Relaxed point defects in AlGeO3 (P-31m)

Each is one defect in a periodic cell, named by the atoms that it adds and removes. Nearby atoms may have rearranged, and its site needn't be the most stable one. Unless it was free, the lattice is the bulk crystal's, which may come from another functional.

Ge in place of one Al atom (Al15Ge17O48, charge -3), loosely relaxed in r2SCAN:
80
Lattice="-4.8216 -8.3513 0 -9.6432 0 0 0 0 -11.5696" pbc="T T T"
Al -7.278 -6.83 -11.557
Al -2.586 -1.354 -11.563
Al -7.364 -1.371 -11.488
Al -12.332 -6.873 -11.437
Al -9.819 -5.566 -11.43
Al -9.828 -2.77 -11.384
O -8.117 -8.332 -10.567
O -3.404 -2.761 -10.588
O -8.211 -5.609 -10.471
O -5.792 -1.417 -10.483
O -1.032 -1.421 -10.464
O -8.124 0 -10.484
O -10.634 -6.904 -10.445
O -5.927 -6.929 -10.358
O -10.544 -4.154 -10.386
O -5.667 -4.079 -10.419
O -8.229 -2.69 -10.406
O -3.333 -5.687 -10.251
Ge -9.752 -8.345 -9.881
Ge -4.997 -8.286 -9.866
Ge -7.302 -4.163 -9.886
Ge -2.604 -4.187 -9.83
Ge -11.833 -4.178 -7.52
Ge -7.095 -4.2 -7.527
Ge -9.505 -0.04 -7.504
Ge -4.679 -0.021 -7.5
O -6.22 -2.713 -6.955
O -13.436 -6.955 -6.866
O -6.24 -5.681 -6.927
O -3.869 -4.201 -6.91
O -3.792 -1.459 -6.874
O -8.651 -6.947 -6.834
O -11.025 -5.643 -6.831
O -8.76 -4.209 -6.823
O -11.012 -2.749 -6.799
O -8.645 -1.458 -6.818
O -6.335 -0.028 -6.803
O -1.527 -0.045 -6.804
Al -4.639 -5.592 -5.924
Al -4.637 -2.809 -5.916
Al -11.882 -6.988 -5.798
Al -7.072 -6.978 -5.811
Al -9.449 -5.589 -5.77
Al -9.427 -2.823 -5.752
Al -7.058 -1.449 -5.798
Al -2.229 -1.421 -5.777
O -5.329 -4.189 -5.032
O -5.466 -6.955 -4.857
O -10.313 -6.926 -4.754
O -7.867 -5.655 -4.799
O -12.714 -5.647 -4.804
O -7.816 -2.806 -4.832
O -3.076 -2.753 -4.79
O -5.46 -1.482 -4.801
O -10.213 -4.21 -4.723
O -10.301 -1.491 -4.736
O -7.803 -0.028 -4.72
O -2.999 -0.035 -4.72
Ge -11.898 -4.202 -4.115
Ge -9.488 -0.02 -4.081
Ge -4.683 -0.035 -4.068
Ge -6.87 -4.26 -4.038
Ge -5.272 -5.471 -2.263
Ge -7.782 -3.846 -1.817
Ge -2.461 -4.134 -1.683
Ge -0.094 -0.045 -1.653
Ge -9.798 -8.323 -1.623
O -4.224 -4.085 -1.304
O -6.773 -5.45 -1.168
O -6.622 -8.309 -1.062
O -11.474 -8.304 -1.001
O -4.143 -6.965 -0.98
O -8.986 -6.872 -0.978
O -6.589 -2.68 -0.951
O -1.723 -2.664 -1.004
O -4.154 -1.444 -1.021
O -11.433 -5.59 -0.904
O -8.963 -1.486 -0.935
O -9.252 -4.157 -0.81
Al -5.013 -2.894 -0.004

Ge in place of one Al atom (Al15Ge17O48, charge -2, atomic moments summing to 0.7 μB), loosely relaxed in r2SCAN:
80
Lattice="-4.8216 -8.3513 0 -9.6432 0 0 0 0 -11.5696" pbc="T T T"
Al -12.257 -6.874 -11.496
Al -7.221 -6.859 -11.524
Al -9.745 -5.572 -11.476
Al -4.925 -2.876 -11.519
Al -7.295 -1.365 -11.515
Al -2.519 -1.357 -11.543
Al -9.747 -2.773 -11.433
O -12.912 -8.336 -10.552
O -3.322 -2.743 -10.559
O -8.056 -8.33 -10.538
O -10.573 -6.899 -10.484
O -8.147 -5.592 -10.502
O -8.158 -2.697 -10.461
O -5.737 -1.41 -10.496
O -0.945 -1.427 -10.49
O -5.845 -6.922 -10.373
O -10.474 -4.159 -10.447
O -5.607 -4.06 -10.378
O -12.917 -5.675 -10.345
Ge -9.708 -8.333 -9.88
Ge -4.936 -8.291 -9.873
Ge -7.25 -4.158 -9.875
Ge -2.53 -4.203 -9.859
Ge -11.933 -4.186 -7.51
Ge -7.158 -4.197 -7.512
Ge -9.559 -0.028 -7.498
Ge -4.748 -0.018 -7.494
O -6.312 -5.66 -6.87
O -3.961 -4.195 -6.867
O -6.301 -2.725 -6.895
O -3.878 -1.459 -6.856
O -13.521 -6.941 -6.833
O -8.721 -6.937 -6.833
O -11.112 -5.643 -6.826
O -8.825 -4.205 -6.823
O -11.104 -2.75 -6.812
O -8.717 -1.46 -6.813
O -6.409 -0.024 -6.809
O -1.585 -0.034 -6.811
Al -4.718 -5.584 -5.865
Al -4.719 -2.8 -5.865
Al -11.956 -6.984 -5.791
Al -7.145 -6.981 -5.804
Al -9.538 -5.592 -5.785
Al -9.522 -2.819 -5.78
Al -7.134 -1.435 -5.789
Al -2.311 -1.417 -5.791
O -5.424 -4.179 -4.92
O -10.386 -6.928 -4.751
O -5.551 -6.946 -4.808
O -7.965 -5.658 -4.781
O -12.784 -5.639 -4.78
O -7.929 -2.786 -4.797
O -3.151 -2.745 -4.773
O -5.546 -1.472 -4.774
O -10.277 -4.204 -4.738
O -10.385 -1.495 -4.746
O -7.877 -0.028 -4.723
O -3.064 -0.029 -4.734
Ge -11.956 -4.19 -4.116
Ge -7.041 -4.24 -4.075
Ge -9.564 -0.037 -4.101
Ge -4.74 -0.027 -4.067
Ge -5.037 -5.501 -2.147
Ge -12.012 -4.117 -1.695
Ge -7.563 -3.959 -1.742
Ge -0.073 -0.102 -1.689
Ge -9.728 -8.328 -1.631
O -4.11 -4.098 -1.203
O -4.103 -6.952 -1.108
O -6.625 -5.477 -1.121
O -11.413 -8.306 -1.018
O -6.564 -8.316 -1.043
O -8.893 -6.88 -0.992
O -11.339 -5.602 -0.971
O -6.486 -2.697 -0.969
O -1.638 -2.651 -1.015
O -8.877 -1.5 -0.993
O -4.086 -1.442 -1.007
O -9.146 -4.163 -0.907

Ge in place of one O atom (Al16Ge17O47, charge +2), loosely relaxed in r2SCAN:
80
Lattice="-4.8216 -8.3513 0 -9.6432 0 0 0 0 -11.5696" pbc="T T T"
Al -7.128 -6.937 -11.562
O -10.483 -6.894 -10.572
O -12.805 -5.664 -10.582
O -10.322 -4.17 -10.554
O -7.995 -2.7 -10.567
O -5.645 -1.426 -10.573
O -5.58 -6.905 -10.54
O -7.998 -5.625 -10.53
O -5.487 -4.151 -10.542
O -3.114 -2.697 -10.523
O -0.826 -1.386 -10.517
O -3.097 -0.06 -10.485
Ge -14.034 -8.235 -10.019
Ge -9.685 -8.325 -9.871
Ge -11.98 -4.249 -9.876
Ge -7.165 -4.161 -9.878
Ge -2.104 -1.231 -9.054
Ge -14.423 -8.312 -7.515
Ge -12.036 -4.198 -7.46
Ge -7.205 -4.157 -7.469
Ge -9.652 -8.317 -7.45
O -4.065 -4.157 -6.85
O -1.566 -2.712 -6.855
O -11.32 -8.331 -6.843
O -6.462 -8.332 -6.783
O -13.603 -6.877 -6.815
O -8.784 -6.884 -6.843
O -11.188 -5.629 -6.838
O -6.378 -5.61 -6.83
O -8.884 -4.153 -6.848
O -6.371 -2.704 -6.839
O -8.793 -1.419 -6.815
O -3.958 -1.413 -6.846
Al -12.041 -6.943 -5.78
Al -7.213 -6.933 -5.78
Al -4.805 -5.552 -5.795
Al -9.616 -5.544 -5.8
Al -9.609 -2.76 -5.8
Al -4.806 -2.768 -5.802
Al -7.219 -1.379 -5.795
Al -2.39 -1.366 -5.738
O -10.461 -6.88 -4.755
O -12.871 -5.603 -4.754
O -8.057 -5.607 -4.757
O -10.364 -4.152 -4.782
O -5.531 -4.156 -4.763
O -3.233 -2.706 -4.764
O -5.634 -1.426 -4.765
O -12.759 -8.335 -4.739
O -7.955 -8.328 -4.734
O -5.64 -6.877 -4.734
O -8.045 -2.71 -4.749
O -10.463 -1.448 -4.732
Ge -14.441 -8.337 -4.139
Ge -9.634 -8.329 -4.122
Ge -12.031 -4.155 -4.142
Ge -7.205 -4.163 -4.134
Ge -11.985 -4.151 -1.764
Ge -7.165 -4.211 -1.753
Ge -14.401 -8.327 -1.75
Ge -9.603 -8.331 -1.723
O -6.43 -8.323 -1.074
O -11.095 -5.58 -1.124
O -6.318 -5.624 -1.055
O -6.298 -2.76 -1.114
O -11.119 -2.719 -1.095
O -3.952 -1.441 -1.062
O -13.552 -6.908 -1.041
O -8.744 -6.945 -0.977
O -8.815 -4.165 -1.044
O -3.968 -4.164 -1.004
O -8.766 -1.387 -0.965
O -6.476 -0.001 -1.024
Al -11.943 -6.849 -0.182
Al -2.342 -1.39 -0.228
Al -7.133 -1.497 -0.145
Al -4.771 -5.561 -0.003
Al -9.543 -5.547 -0.017
Al -9.575 -2.792 -0.01
Al -4.757 -2.79 -0.02

Ge in place of one O atom (Al16Ge17O47, charge +4), loosely relaxed in r2SCAN:
80
Lattice="-4.8216 -8.3513 0 -9.6432 0 0 0 0 -11.5696" pbc="T T T"
Al -4.734 -5.552 -11.561
Al -9.536 -2.748 -11.568
O -12.749 -5.633 -10.555
O -7.984 -5.591 -10.592
O -5.478 -4.153 -10.566
O -10.3 -4.143 -10.568
O -7.936 -2.653 -10.568
O -3.175 -2.682 -10.603
O -0.856 -1.481 -10.577
O -5.598 -1.403 -10.589
O -10.418 -6.908 -10.549
O -5.657 -6.842 -10.539
O -7.742 -8.328 -10.403
Ge -11.971 -4.103 -9.942
Ge -7.152 -4.145 -9.904
Ge -4.726 -0.004 -9.899
Ge -5.871 -8.35 -9.672
Ge -12.209 -7.122 -8.313
Ge -7.286 -4.232 -7.512
Ge -2.517 -4.1 -7.545
Ge -4.77 -0.079 -7.486
Ge -0.234 -0.152 -7.418
O -11.43 -5.769 -7.055
O -13.667 -7.039 -6.952
O -11.369 -8.328 -6.92
O -8.975 -4.255 -6.881
O -4.157 -4.229 -6.868
O -8.887 -1.509 -6.887
O -8.864 -6.954 -6.825
O -6.456 -5.693 -6.848
O -6.479 -2.762 -6.849
O -1.644 -2.726 -6.849
O -4.034 -1.534 -6.833
O -1.857 -0.065 -6.772
Al -9.654 -5.63 -5.81
Al -4.912 -5.581 -5.805
Al -9.716 -2.867 -5.826
Al -4.914 -2.834 -5.808
Al -7.327 -1.48 -5.802
Al -7.298 -6.994 -5.739
Al -2.501 -1.455 -5.705
Al -12.12 -7.018 -5.588
O -10.523 -4.282 -4.916
O -5.664 -6.989 -4.824
O -10.53 -6.935 -4.766
O -3.337 -5.668 -4.781
O -5.631 -4.214 -4.786
O -8.165 -2.792 -4.783
O -3.349 -2.784 -4.754
O -5.741 -1.446 -4.82
O -8.047 -0.083 -4.778
O -8.129 -5.67 -4.742
O -0.89 -1.518 -4.747
O -3.219 -0.043 -4.708
Ge -7.293 -4.212 -4.126
Ge -2.488 -4.215 -4.136
Ge -0.068 -0.076 -4.08
Ge -4.89 -0.049 -4.1
Ge -7.144 -4.19 -1.771
Ge -11.957 -4.13 -1.771
Ge -14.399 -8.327 -1.667
Ge -9.606 -8.333 -1.719
O -11.052 -5.557 -1.154
O -6.241 -2.752 -1.171
O -6.439 -8.319 -1.058
O -6.267 -5.609 -1.118
O -11.088 -2.703 -1.143
O -11.288 -8.327 -1.006
O -8.759 -6.921 -1.019
O -3.945 -4.191 -1.041
O -8.78 -4.121 -1.048
O -3.931 -1.399 -1.044
O -13.534 -6.949 -0.918
O -8.71 -1.348 -0.923
Al -11.88 -6.794 -0.201
Al -7.064 -1.518 -0.189
Al -2.332 -1.434 -0.172
Al -7.156 -6.864 -0.134
Al -9.527 -5.499 -0.032
Al -4.721 -2.805 -0.05

Ge in place of one O atom (Al16Ge17O47, charge +6), loosely relaxed in r2SCAN:
80
Lattice="-4.8216 -8.3513 0 -9.6432 0 0 0 0 -11.5696" pbc="T T T"
Al -4.932 -5.669 -11.528
O -0.944 -1.568 -10.651
O -8.115 -5.631 -10.583
O -5.562 -4.26 -10.566
O -10.344 -4.212 -10.583
O -8.02 -2.734 -10.621
O -3.248 -2.736 -10.647
O -5.636 -1.602 -10.607
O -5.817 -6.921 -10.49
O -3.009 -0.098 -10.42
O -10.985 -7.406 -9.987
O -12.707 -5.783 -10.037
Ge -7.238 -4.198 -9.896
Ge -2.319 -4.017 -9.882
Ge -4.744 -0.35 -9.775
Ge -1.145 -0.126 -9.688
Ge -11.999 -6.812 -8.526
Ge -7.224 -4.139 -7.506
Ge -2.502 -3.893 -7.533
Ge -0.147 -0.165 -7.537
O -13.495 -7.036 -7.434
Ge -4.63 -0.009 -7.449
O -11.381 -5.616 -7.26
O -11.282 -8.094 -7.225
O -8.748 -6.852 -6.872
O -4.12 -4.098 -6.859
O -6.41 -2.667 -6.852
O -8.811 -1.477 -6.9
O -6.362 -5.574 -6.83
O -8.9 -4.165 -6.848
O -1.566 -2.607 -6.804
O -3.913 -1.452 -6.772
O -6.532 -8.328 -6.749
Al -12.033 -6.945 -5.761
Al -7.182 -6.91 -5.766
Al -9.526 -5.538 -5.802
Al -4.881 -5.403 -5.762
Al -9.655 -2.789 -5.79
Al -4.845 -2.709 -5.776
Al -7.301 -1.449 -5.797
Al -2.399 -1.351 -5.632
O -12.815 -8.316 -4.927
O -10.47 -6.858 -4.888
O -5.539 -6.874 -4.864
O -3.245 -5.605 -4.941
O -10.461 -4.225 -4.91
O -5.696 -1.289 -4.897
O -7.97 -8.281 -4.692
O -8.036 -5.613 -4.745
O -5.556 -4.075 -4.727
O -8.106 -2.71 -4.743
O -3.263 -2.713 -4.701
O -10.438 -1.421 -4.705
Ge -2.431 -4.19 -4.15
Ge -14.428 -8.31 -4.102
Ge -9.656 -8.278 -4.122
Ge -7.238 -4.143 -4.127
Ge -12.028 -4.286 -1.752
Ge -7.179 -4.265 -1.802
Ge -14.445 -8.348 -1.671
Ge -4.876 -0.064 -1.721
O -8.851 -4.155 -1.155
O -11.17 -2.83 -1.175
O -6.279 -2.847 -1.184
O -6.402 -5.723 -1.113
O -4.01 -1.504 -1.114
O -1.687 -0.022 -1.089
O -11.168 -5.688 -0.962
O -8.767 -1.41 -0.988
O -3.966 -4.392 -0.917
O -6.509 -0.052 -0.914
O -8.963 -7.047 -0.81
O -13.611 -7.053 -0.692
Al -2.403 -1.517 -0.271
Al -7.13 -1.626 -0.212
Al -7.291 -6.964 -0.078
Al -9.539 -5.438 -0.139
Al -4.78 -2.934 -0.076
Al -9.602 -2.783 -0.065
Al -11.97 -6.954 -0.034

Ge in place of one O atom (Al16Ge17O47, charge -2), loosely relaxed in r2SCAN:
80
Lattice="-4.8216 -8.3513 0 -9.6432 0 0 0 0 -11.5696" pbc="T T T"
Al -7.206 -7.011 -11.555
Al -4.779 -5.642 -11.562
O -10.285 -6.84 -10.668
O -12.8 -5.528 -10.67
O -5.505 -1.594 -10.684
O -5.653 -6.962 -10.558
O -7.997 -5.618 -10.586
O -10.307 -4.189 -10.565
O -5.498 -4.227 -10.574
O -7.993 -2.782 -10.603
O -3.209 -2.771 -10.619
O -0.903 -1.537 -10.558
O -3.227 -0.04 -10.594
Ge -11.978 -4.156 -9.911
Ge -7.158 -4.196 -9.904
Ge -4.959 -0.055 -9.893
Ge -9.665 -0.112 -9.79
Ge -12.314 -8.183 -9.448
Ge -9.643 -8.325 -7.482
Ge -4.969 -8.318 -7.491
Ge -7.263 -4.17 -7.471
Ge -2.443 -4.156 -7.475
O -11.268 -5.599 -6.786
O -6.449 -5.611 -6.766
O -4.12 -4.165 -6.819
O -8.94 -4.15 -6.819
O -6.449 -2.717 -6.795
O -1.629 -2.708 -6.779
O -4.031 -1.437 -6.755
O -11.264 -8.333 -6.669
O -8.85 -6.873 -6.739
O -4.073 -6.927 -6.686
O -8.89 -1.381 -6.708
O -6.583 -8.331 -6.634
Al -9.69 -5.545 -5.759
Al -4.868 -2.767 -5.767
Al -9.686 -2.745 -5.764
Al -7.286 -1.366 -5.757
Al -12.108 -6.951 -5.749
Al -7.294 -6.946 -5.692
Al -4.865 -5.567 -5.749
Al -2.472 -1.373 -5.704
O -12.812 -8.337 -4.657
O -8.048 -8.338 -4.66
O -10.543 -6.846 -4.673
O -8.125 -5.592 -4.705
O -3.292 -5.6 -4.714
O -5.589 -4.161 -4.74
O -10.409 -4.149 -4.742
O -8.11 -2.718 -4.715
O -3.299 -2.727 -4.71
O -5.72 -1.473 -4.681
O -5.722 -6.861 -4.629
O -0.897 -1.459 -4.645
Ge -9.736 -8.337 -4.072
Ge -4.862 -8.34 -4.062
Ge -7.257 -4.158 -4.081
Ge -2.434 -4.164 -4.083
Ge -12.006 -4.195 -1.714
Ge -7.173 -4.223 -1.709
Ge -9.606 -0.01 -1.666
Ge -4.748 -0.011 -1.712
O -3.902 -1.5 -1.17
O -8.703 -6.893 -1.148
O -6.339 -5.672 -1.073
O -11.13 -5.64 -1.131
O -8.858 -4.162 -1.096
O -4.064 -4.237 -1.142
O -6.338 -2.763 -1.122
O -11.163 -2.749 -1.092
O -6.426 -0.019 -1.076
O -1.642 -0.031 -1.051
O -13.552 -6.944 -1.02
O -8.745 -1.425 -0.981
Al -9.546 -5.551 -0.089
Al -4.745 -2.862 -0.121
Al -11.936 -6.951 -0.014
Al -9.606 -2.776 -0.002
Al -7.123 -1.413 -0.009
Al -2.406 -1.407 -0.025

Ge in place of one O atom (Al16Ge17O47, charge +3, atomic moments summing to 0.7 μB), loosely relaxed in r2SCAN:
80
Lattice="-4.8216 -8.3513 0 -9.6432 0 0 0 0 -11.5696" pbc="T T T"
Al -4.771 -5.55 -11.566
Al -9.576 -2.785 -11.547
O -10.502 -6.882 -10.598
O -12.808 -5.711 -10.577
O -10.325 -4.174 -10.555
O -7.988 -2.672 -10.553
O -5.657 -1.419 -10.584
O -5.62 -6.89 -10.513
O -8.002 -5.613 -10.536
O -5.488 -4.15 -10.542
O -3.121 -2.708 -10.494
O -0.874 -1.398 -10.451
O -3.129 -0.06 -10.488
Ge -14.263 -8.266 -9.93
Ge -9.71 -8.305 -9.888
Ge -11.976 -4.293 -9.878
Ge -7.166 -4.151 -9.872
Ge -2.326 -1.348 -8.994
Ge -14.361 -8.307 -7.451
Ge -9.662 -8.302 -7.455
Ge -7.196 -4.157 -7.476
Ge -12.026 -4.222 -7.45
O -6.435 -8.345 -6.866
O -8.77 -6.884 -6.855
O -4.056 -4.158 -6.85
O -11.203 -2.714 -6.879
O -3.95 -1.408 -6.867
O -11.321 -8.331 -6.838
O -13.572 -6.855 -6.83
O -11.171 -5.643 -6.834
O -6.361 -5.61 -6.842
O -8.874 -4.155 -6.849
O -6.361 -2.705 -6.839
O -8.769 -1.436 -6.837
Al -12.018 -6.942 -5.76
Al -7.2 -6.929 -5.807
Al -9.601 -5.546 -5.8
Al -4.798 -5.543 -5.791
Al -9.601 -2.774 -5.805
Al -4.798 -2.77 -5.806
Al -7.196 -1.385 -5.785
Al -2.379 -1.374 -5.755
O -7.931 -8.327 -4.77
O -10.439 -6.882 -4.752
O -5.625 -6.899 -4.768
O -12.863 -5.602 -4.751
O -8.04 -5.613 -4.768
O -10.362 -4.152 -4.79
O -5.523 -4.156 -4.763
O -8.038 -2.71 -4.752
O -3.223 -2.702 -4.78
O -10.448 -1.441 -4.763
O -5.612 -1.422 -4.772
O -12.754 -8.34 -4.743
Ge -14.431 -8.343 -4.143
Ge -9.604 -8.33 -4.132
Ge -7.199 -4.168 -4.141
Ge -12.026 -4.147 -4.144
Ge -7.161 -4.223 -1.762
Ge -11.972 -4.111 -1.771
Ge -14.419 -8.316 -1.739
Ge -9.592 -8.337 -1.733
O -11.077 -5.549 -1.161
O -6.435 -8.313 -1.05
O -6.312 -5.631 -1.054
O -6.283 -2.775 -1.139
O -11.107 -2.691 -1.074
O -3.951 -1.447 -1.06
O -13.564 -6.928 -0.989
O -8.752 -6.936 -0.991
O -3.94 -4.163 -0.979
O -8.801 -4.136 -1.034
O -6.477 -0.001 -1.045
O -8.782 -1.314 -0.851
Al -11.916 -6.816 -0.244
Al -7.103 -1.521 -0.18
Al -2.354 -1.377 -0.208
Al -7.16 -6.929 -0.002
Al -9.539 -5.531 -0.033
Al -4.756 -2.794 -0.02

Ge in place of one O atom (Al16Ge17O47, charge +1, atomic moments summing to 0.6 μB), loosely relaxed in r2SCAN:
80
Lattice="-4.8216 -8.3513 0 -9.6432 0 0 0 0 -11.5696" pbc="T T T"
Al -9.539 -5.573 -11.567
Al -7.114 -6.978 -11.544
O -3.141 -2.78 -10.669
O -10.462 -6.929 -10.561
O -5.537 -6.93 -10.563
O -12.8 -5.68 -10.595
O -5.481 -4.176 -10.567
O -7.977 -2.712 -10.57
O -5.619 -1.452 -10.589
O -7.98 -5.646 -10.514
O -10.313 -4.189 -10.542
O -10.408 -1.422 -10.529
O -3.067 -0.075 -10.488
Ge -13.97 -8.246 -10.033
Ge -11.996 -4.226 -9.905
Ge -7.145 -4.173 -9.882
Ge -4.808 -0.016 -9.887
Ge -1.952 -1.264 -8.87
Ge -4.816 -8.315 -7.591
Ge -9.647 -8.308 -7.46
Ge -2.418 -4.152 -7.489
Ge -7.216 -4.134 -7.48
O -11.323 -8.311 -6.858
O -11.212 -5.591 -6.855
O -8.896 -4.13 -6.854
O -8.797 -6.868 -6.834
O -4.006 -6.87 -6.816
O -6.401 -5.582 -6.817
O -4.082 -4.125 -6.849
O -6.383 -2.678 -6.842
O -1.578 -2.688 -6.819
O -8.817 -1.4 -6.81
O -3.967 -1.382 -6.787
O -6.462 -8.296 -6.683
Al -12.071 -6.922 -5.819
Al -9.639 -5.523 -5.815
Al -4.821 -5.537 -5.802
Al -9.623 -2.736 -5.79
Al -4.818 -2.742 -5.788
Al -7.24 -1.351 -5.808
Al -7.227 -6.91 -5.748
Al -2.401 -1.333 -5.688
O -10.488 -6.856 -4.774
O -8.081 -5.58 -4.754
O -3.241 -5.582 -4.774
O -10.372 -4.138 -4.784
O -5.549 -4.131 -4.765
O -8.055 -2.693 -4.752
O -5.664 -1.402 -4.758
O -12.771 -8.31 -4.75
O -7.978 -8.295 -4.688
O -5.655 -6.829 -4.69
O -3.247 -2.694 -4.737
O -10.469 -1.439 -4.693
Ge -9.671 -8.299 -4.116
Ge -4.806 -8.306 -4.141
Ge -12.037 -4.151 -4.133
Ge -7.219 -4.144 -4.124
Ge -11.975 -4.174 -1.756
Ge -9.58 -0.002 -1.75
Ge -9.584 -8.338 -1.72
Ge -7.163 -4.231 -1.744
O -13.54 -6.924 -1.076
O -6.324 -5.652 -1.059
O -11.09 -5.605 -1.111
O -3.998 -4.21 -1.087
O -6.3 -2.772 -1.122
O -11.102 -2.737 -1.113
O -3.933 -1.45 -1.091
O -1.602 -0.005 -1.068
O -8.729 -6.954 -0.975
O -8.805 -4.191 -1.026
O -8.746 -1.427 -1.014
O -6.458 -0.016 -1.042
Al -11.942 -6.895 -0.161
Al -2.33 -1.422 -0.17
Al -4.744 -2.817 -0.068
Al -7.128 -1.487 -0.14
Al -4.758 -5.586 -0.033
Al -9.569 -2.802 -0.009

Ge in place of one O atom (Al16Ge17O47, charge +5, atomic moments summing to 0.8 μB), loosely relaxed in r2SCAN:
80
Lattice="-4.8216 -8.3513 0 -9.6432 0 0 0 0 -11.5696" pbc="T T T"
Al -4.811 -5.61 -11.496
O -8.062 -5.6 -10.579
O -10.32 -4.165 -10.585
O -5.522 -4.195 -10.555
O -7.978 -2.687 -10.602
O -3.208 -2.691 -10.631
O -5.61 -1.502 -10.604
O -0.895 -1.508 -10.621
O -5.743 -6.875 -10.495
O -2.96 -0.031 -10.403
O -12.765 -5.693 -10.326
O -10.719 -7.128 -10.186
Ge -7.199 -4.161 -9.896
Ge -11.971 -4.048 -9.925
Ge -4.73 -0.178 -9.831
Ge -1.087 -0.06 -9.664
Ge -12.104 -6.957 -8.483
Ge -2.509 -3.99 -7.56
Ge -7.26 -4.19 -7.508
Ge -4.698 -0.062 -7.463
Ge -0.185 -0.134 -7.454
O -11.424 -5.715 -7.234
O -11.339 -8.231 -7.081
O -13.613 -6.998 -7.089
O -6.422 -5.647 -6.853
O -8.942 -4.218 -6.865
O -4.135 -4.165 -6.885
O -6.443 -2.721 -6.859
O -8.853 -1.491 -6.893
O -8.814 -6.914 -6.842
O -1.606 -2.676 -6.822
O -3.972 -1.504 -6.79
O -1.792 -0.033 -6.752
Al -9.576 -5.59 -5.798
Al -4.881 -5.527 -5.838
Al -9.684 -2.832 -5.807
Al -4.878 -2.787 -5.796
Al -7.31 -1.465 -5.818
Al -12.093 -6.996 -5.703
Al -7.243 -6.962 -5.749
Al -2.451 -1.411 -5.659
O -10.513 -6.903 -4.85
O -3.282 -5.642 -4.88
O -10.493 -4.266 -4.922
O -5.72 -1.376 -4.861
O -5.6 -6.94 -4.849
O -5.581 -4.173 -4.784
O -8.126 -2.76 -4.773
O -8.013 -0.034 -4.848
O -8.01 -8.344 -4.691
O -8.079 -5.651 -4.736
O -3.307 -2.759 -4.722
O -10.483 -1.477 -4.719
Ge -9.693 -8.34 -4.117
Ge -7.246 -4.183 -4.143
Ge -2.462 -4.217 -4.15
Ge -9.654 -0.02 -4.088
Ge -11.991 -4.207 -1.762
Ge -7.144 -4.228 -1.785
Ge -14.422 -8.326 -1.675
Ge -4.833 -0.019 -1.72
O -11.129 -2.76 -1.162
O -6.254 -2.793 -1.179
O -6.475 -8.332 -1.072
O -6.328 -5.661 -1.091
O -8.807 -4.128 -1.114
O -3.966 -1.449 -1.089
O -11.107 -5.622 -1.042
O -3.946 -4.295 -0.962
O -8.735 -1.374 -0.967
O -6.484 -0.005 -0.953
O -8.885 -6.993 -0.859
O -13.57 -7.001 -0.788
Al -7.095 -1.568 -0.205
Al -2.365 -1.465 -0.227
Al -11.924 -6.872 -0.106
Al -7.222 -6.905 -0.086
Al -9.522 -5.433 -0.096
Al -4.749 -2.864 -0.061
Al -9.566 -2.751 -0.041

Ge in place of one O atom (Al16Ge17O47, charge -1, atomic moments summing to 0.6 μB), loosely relaxed in r2SCAN:
80
Lattice="-4.8216 -8.3513 0 -9.6432 0 0 0 0 -11.5696" pbc="T T T"
Al -4.759 -5.607 -11.555
Al -9.58 -2.754 -11.556
O -10.301 -6.852 -10.648
O -12.789 -5.618 -10.584
O -8.003 -5.597 -10.584
O -10.305 -4.172 -10.554
O -5.484 -4.188 -10.552
O -3.176 -2.765 -10.59
O -7.968 -2.742 -10.585
O -5.478 -1.511 -10.644
O -3.138 -0.005 -10.578
O -5.68 -6.872 -10.535
O -10.501 -1.488 -10.537
Ge -11.974 -4.179 -9.896
Ge -7.153 -4.182 -9.895
Ge -4.823 -0.005 -9.895
Ge -0.128 -0.005 -9.763
Ge -7.519 -0.002 -9.521
Ge -7.279 -4.185 -7.469
Ge -2.457 -4.168 -7.469
Ge -4.851 0.001 -7.465
Ge -0.184 0 -7.454
O -8.87 -6.895 -6.773
O -11.285 -5.623 -6.802
O -6.466 -5.633 -6.781
O -8.957 -4.17 -6.824
O -4.136 -4.182 -6.825
O -6.464 -2.729 -6.803
O -1.644 -2.72 -6.783
O -4.048 -1.456 -6.773
O -4.083 -6.94 -6.737
O -8.905 -1.412 -6.736
O -6.474 -0.001 -6.692
O -1.792 0 -6.644
Al -12.124 -6.966 -5.759
Al -9.707 -5.564 -5.77
Al -4.881 -5.583 -5.764
Al -9.702 -2.769 -5.764
Al -4.886 -2.788 -5.771
Al -7.302 -1.387 -5.759
Al -7.311 -6.958 -5.7
Al -2.49 -1.393 -5.701
O -10.555 -6.869 -4.69
O -5.728 -6.882 -4.655
O -8.14 -5.609 -4.712
O -3.306 -5.618 -4.722
O -10.43 -4.171 -4.748
O -5.608 -4.181 -4.748
O -8.127 -2.734 -4.721
O -3.318 -2.743 -4.713
O -5.733 -1.483 -4.691
O -0.908 -1.471 -4.655
O -8.014 0 -4.685
O -3.236 0 -4.674
Ge -7.273 -4.172 -4.085
Ge -2.452 -4.18 -4.085
Ge -4.921 -0.001 -4.085
Ge -0.054 -0.001 -4.069
Ge -11.987 -4.166 -1.716
Ge -7.164 -4.193 -1.716
Ge -9.59 -0.004 -1.673
Ge -4.717 -0.004 -1.729
O -8.704 -6.881 -1.131
O -11.127 -5.612 -1.107
O -6.319 -5.634 -1.074
O -4.019 -4.22 -1.075
O -8.84 -4.142 -1.074
O -11.139 -2.726 -1.077
O -6.304 -2.748 -1.105
O -3.882 -1.479 -1.131
O -6.403 -0.005 -1.116
O -13.548 -6.942 -0.995
O -8.726 -1.419 -0.995
O -1.615 -0.004 -1.036
Al -11.915 -6.963 -0.066
Al -9.546 -5.533 -0.073
Al -4.724 -2.828 -0.073
Al -7.093 -1.397 -0.061
Al -7.19 -6.963 -0.018
Al -2.368 -1.397 -0.019
